Relaxed structures: Ca(001) on N-ended Ta2N(0001) (ε-Fe2N structure)

The metal film is strained to fit the substrate, and the learned potential PET-MAD placed it. DFT then relaxed the substrate's upper half and the film's two nearest planes, with the rest of the film rigid.

The strained film alone (32 Ca atoms), relaxed in r2SCAN+rVV10:
32
Lattice="5.2789 0 0 2.6394 22.8585 0 0 0 29.8991" pbc="T T F"
Ca 4.803 0.754 16.113
Ca 1.833 3.604 16.086
Ca 4.133 6.48 16.112
Ca 1.171 9.332 16.107
Ca 3.446 12.22 16.115
Ca 2.829 17.87 16.146
Ca 5.145 20.717 16.118
Ca 5.764 15.105 16.153
Ca 2.161 0.76 18.845
Ca 4.47 3.616 18.849
Ca 1.496 6.478 18.853
Ca 3.802 9.337 18.85
Ca 6.108 12.188 18.857
Ca 3.147 15.036 18.877
Ca 5.47 17.909 18.884
Ca 2.496 20.767 18.854
Ca 4.798 0.762 21.655
Ca 1.829 3.62 21.655
Ca 4.138 6.477 21.655
Ca 1.169 9.334 21.655
Ca 3.478 12.192 21.655
Ca 5.788 15.049 21.655
Ca 2.819 17.906 21.655
Ca 5.128 20.763 21.655
Ca 2.159 0.762 24.429
Ca 4.468 3.62 24.429
Ca 1.499 6.477 24.429
Ca 3.808 9.334 24.429
Ca 6.118 12.192 24.429
Ca 3.148 15.049 24.429
Ca 5.458 17.906 24.429
Ca 2.489 20.763 24.429

The substrate's slab alone (30 N and 60 Ta atoms), relaxed in r2SCAN+rVV10:
90
Lattice="5.2789 0 0 2.6394 22.8585 0 0 0 29.8991" pbc="T T F"
Ta 1.843 -0.001 5.504
Ta 4.36 1.595 5.501
Ta 1.722 2.978 5.5
Ta 4.483 4.571 5.504
Ta 1.721 6.167 5.501
Ta 4.362 7.549 5.5
Ta 1.843 9.143 5.504
Ta 4.36 10.739 5.501
Ta 1.722 12.121 5.5
Ta 4.482 13.714 5.504
Ta 7 15.31 5.501
Ta 4.362 16.693 5.5
Ta 7.122 18.286 5.504
Ta 4.36 19.882 5.501
Ta 7.001 21.264 5.5
N 0.001 0 6.625
N 2.64 4.572 6.625
N 5.28 9.144 6.625
N 2.64 13.715 6.625
N 5.28 18.287 6.625
Ta 3.531 0 7.868
Ta 0.874 1.514 7.87
Ta 3.513 3.058 7.87
Ta 0.892 4.572 7.868
Ta 3.513 6.085 7.87
Ta 6.152 7.63 7.87
Ta 3.531 9.143 7.868
Ta 6.152 10.657 7.87
Ta 3.513 12.202 7.87
Ta 6.171 13.715 7.868
Ta 3.513 15.229 7.87
Ta 6.152 16.773 7.87
Ta 3.531 18.287 7.868
Ta 6.152 19.8 7.87
Ta 3.513 21.345 7.87
N 2.639 1.524 9.115
N 5.279 3.048 9.115
N 5.279 6.096 9.115
N 2.639 7.62 9.115
N 2.639 10.667 9.115
N 5.279 12.191 9.115
N 5.279 15.239 9.115
N 2.639 16.763 9.115
N 2.639 19.811 9.115
N 5.279 21.335 9.115
Ta 1.768 0 10.377
Ta 4.393 1.532 10.378
Ta 1.754 3.04 10.379
Ta 4.407 4.572 10.377
Ta 1.754 6.104 10.378
Ta 4.393 7.612 10.379
Ta 1.768 9.144 10.377
Ta 4.393 10.676 10.378
Ta 1.753 12.183 10.379
Ta 4.407 13.716 10.377
Ta 7.033 15.248 10.378
Ta 4.393 16.755 10.379
Ta 7.046 18.287 10.377
Ta 4.393 19.819 10.378
Ta 7.032 21.327 10.379
N 0 0 11.553
N 2.639 4.571 11.553
N 5.279 9.143 11.553
N 2.639 13.715 11.553
N 5.279 18.287 11.553
Ta 3.474 0.001 12.806
Ta 0.902 1.562 12.806
Ta 3.542 3.009 12.805
Ta 0.835 4.573 12.806
Ta 3.541 6.134 12.806
Ta 0.903 7.581 12.805
Ta 3.474 9.145 12.806
Ta 6.181 10.706 12.805
Ta 3.542 12.152 12.805
Ta 6.114 13.716 12.806
Ta 3.541 15.277 12.806
Ta 6.182 16.724 12.805
Ta 3.474 18.288 12.806
Ta 6.181 19.849 12.805
Ta 3.542 21.296 12.805
N 2.639 1.525 13.73
N 5.279 3.048 13.728
N 5.278 6.097 13.73
N 2.64 7.62 13.728
N 2.639 10.668 13.73
N 5.279 12.192 13.728
N 5.278 15.24 13.73
N 2.64 16.764 13.728
N 2.639 19.812 13.73
N 5.28 21.335 13.728

The strained film alone (32 Ca atoms), relaxed in r2SCAN+rVV10:
32
Lattice="5.2789 0 0 2.6394 22.8585 0 0 0 29.8991" pbc="T T F"
Ca 4.671 0.951 15.976
Ca 1.701 3.809 15.976
Ca 4.011 6.666 15.976
Ca 6.32 9.523 15.976
Ca 3.351 12.381 15.976
Ca 5.661 15.238 15.976
Ca 2.691 18.095 15.976
Ca 5.001 20.953 15.976
Ca 2.028 0.948 18.716
Ca 4.338 3.805 18.716
Ca 1.368 6.662 18.716
Ca 3.678 9.52 18.716
Ca 5.987 12.377 18.716
Ca 3.018 15.234 18.716
Ca 5.327 18.092 18.716
Ca 7.637 20.949 18.716
Ca 4.666 0.948 21.537
Ca 1.697 3.805 21.537
Ca 4.006 6.662 21.537
Ca 6.316 9.52 21.537
Ca 3.346 12.377 21.537
Ca 5.656 15.234 21.537
Ca 2.686 18.092 21.537
Ca 4.996 20.949 21.537
Ca 2.027 0.948 24.311
Ca 4.336 3.805 24.311
Ca 1.367 6.662 24.311
Ca 3.676 9.52 24.311
Ca 5.986 12.377 24.311
Ca 3.016 15.234 24.311
Ca 5.326 18.092 24.311
Ca 7.636 20.949 24.311
